Relaxed point defects in HgSe (P3221)

Each is one defect in a periodic cell, named by the atoms that it adds and removes. Nearby atoms may have rearranged, and its site needn't be the most stable one. Unless it was free, the lattice is the bulk crystal's, which may come from another functional.

Cu in place of one Hg atom (CuHg71Se72, atomic moments summing to 0.8 μB), relaxed in r2SCAN+rVV10:
144
Lattice="6.4478 -11.1679 9.7935 -12.8956 0 9.7935 -8.5971 -14.8906 0" pbc="T T T"
Hg -4.958 -8.59 0.005
Hg -2.796 -4.865 0.012
Hg -0.661 -1.128 0.012
Se -6.504 -14.877 1.625
Se -4.367 -11.167 1.635
Se -2.212 -7.443 1.639
Se -0.06 -3.708 1.655
Hg -7.182 -17.36 3.31
Hg -9.152 -13.835 3.325
Hg -4.994 -13.701 3.295
Hg -7.088 -10.09 3.295
Hg -2.802 -10.028 3.268
Hg -4.948 -6.312 3.276
Hg -0.658 -6.292 3.274
Hg -2.802 -2.583 3.287
Se -9.644 -16.665 4.92
Se -11.783 -12.962 4.893
Se -3.17 -12.961 4.904
Se -9.622 -9.267 4.893
Se -5.334 -9.269 4.915
Se -1.037 -9.242 4.9
Se -7.486 -5.526 4.913
Se -3.197 -5.526 4.926
Se 1.11 -5.501 4.904
Se -5.336 -1.799 4.899
Se -7.412 -13.131 5.01
Se -5.528 -16.507 5.057
Hg -15.868 -14.89 6.511
Hg -11.561 -14.882 6.533
Cu -6.826 -14.894 6.528
Hg -2.967 -14.892 6.539
Hg -13.725 -11.175 6.501
Hg -9.377 -11.209 6.499
Hg -5.158 -11.245 6.509
Hg -0.826 -11.171 6.534
Hg -11.568 -7.451 6.541
Hg -7.266 -7.455 6.541
Hg -2.991 -7.471 6.54
Hg 1.333 -7.427 6.539
Hg -9.399 -3.711 6.547
Hg -9.384 -18.575 6.564
Hg -5.144 -18.536 6.571
Hg -5.11 -3.708 6.561
Se -7.421 -16.647 8.04
Se -5.535 -13.281 8.012
Se -13.96 -13.101 8.133
Se -9.65 -13.125 8.135
Se -5.34 -20.521 8.153
Se -11.773 -16.818 8.16
Se -3.167 -16.832 8.164
Se -18.235 -13.098 8.154
Se -1.06 -13.107 8.163
Se -16.079 -9.376 8.168
Se -11.785 -9.387 8.157
Se -7.485 -9.391 8.164
Se -3.231 -9.406 8.162
Se 1.109 -9.371 8.152
Se -13.919 -5.648 8.175
Se -9.62 -5.636 8.187
Se -5.366 -5.629 8.201
Se -1.042 -5.633 8.163
Se -11.792 -1.918 8.164
Se -7.478 -1.924 8.156
Hg -9.163 -15.949 9.73
Hg -4.943 -23.482 9.802
Hg -2.804 -19.792 9.813
Hg -11.425 -19.749 9.785
Hg -7.107 -19.706 9.768
Hg -5.004 -16.099 9.765
Hg -0.663 -16.059 9.811
Hg -17.849 -16.014 9.774
Hg -13.537 -16.013 9.786
Hg -7.199 -12.432 9.756
Hg -15.715 -12.317 9.785
Hg -11.409 -12.315 9.767
Hg -2.776 -12.314 9.826
Hg 1.521 -12.312 9.812
Hg -13.554 -8.594 9.794
Hg -9.265 -8.605 9.788
Hg -4.997 -8.579 9.783
Hg -0.664 -8.587 9.777
Hg -11.399 -4.849 9.809
Hg -7.151 -4.844 9.838
Se -2.213 -22.363 11.449
Se -6.517 -22.333 11.419
Se -12.958 -18.599 11.443
Se -8.667 -18.588 11.41
Se -4.362 -18.622 11.433
Se -0.067 -18.613 11.436
Se -15.109 -14.881 11.418
Se -10.783 -14.91 11.399
Se -6.505 -14.912 11.441
Se -2.223 -14.898 11.438
Se 2.091 -14.89 11.439
Se -12.962 -11.177 11.412
Se -8.665 -11.181 11.413
Se -4.417 -11.209 11.386
Se -0.065 -11.173 11.418
Se -2.231 -7.451 11.409
Se -10.815 -7.443 11.423
Se -6.534 -7.427 11.439
Se -4.338 -26.03 11.458
Se -17.311 -18.557 11.476
Hg -7.101 -24.905 13.046
Hg -9.252 -21.196 13.027
Hg -11.368 -17.459 13.045
Hg -15.679 -17.45 13.047
Hg -11.396 -10.033 13.041
Hg -2.846 -10.045 13.014
Hg -13.553 -21.189 13.063
Hg -4.945 -21.219 13.059
Hg -7.101 -17.484 13.064
Hg -2.796 -17.476 13.059
Hg -9.247 -13.765 13.052
Hg -4.942 -13.779 13.07
Hg -0.648 -13.771 13.067
Hg -13.544 -13.749 13.053
Hg -7.104 -10.047 13.051
Hg -9.281 -6.286 13.073
Se -9.673 -24.148 14.652
Se -16.121 -20.36 14.703
Se -11.79 -20.403 14.694
Se -7.499 -20.407 14.673
Se -13.951 -16.673 14.706
Se -9.628 -16.68 14.706
Se -5.333 -16.697 14.702
Se -11.792 -12.961 14.699
Se -7.492 -12.969 14.693
Se -3.19 -12.961 14.697
Se -9.635 -9.243 14.678
Se -5.343 -9.24 14.674
Hg -15.887 -22.293 16.329
Hg -11.565 -22.334 16.319
Hg -13.722 -18.605 16.342
Hg -9.418 -18.61 16.336
Hg -11.561 -14.884 16.334
Hg -7.256 -14.884 16.337
Hg -9.408 -11.16 16.323
Hg -5.119 -11.156 16.324
Se -7.489 -9.358 17.934
Se -13.93 -20.552 17.958
Se -11.788 -16.819 17.954
Se -9.626 -13.093 17.955
Hg -13.562 -23.482 19.58
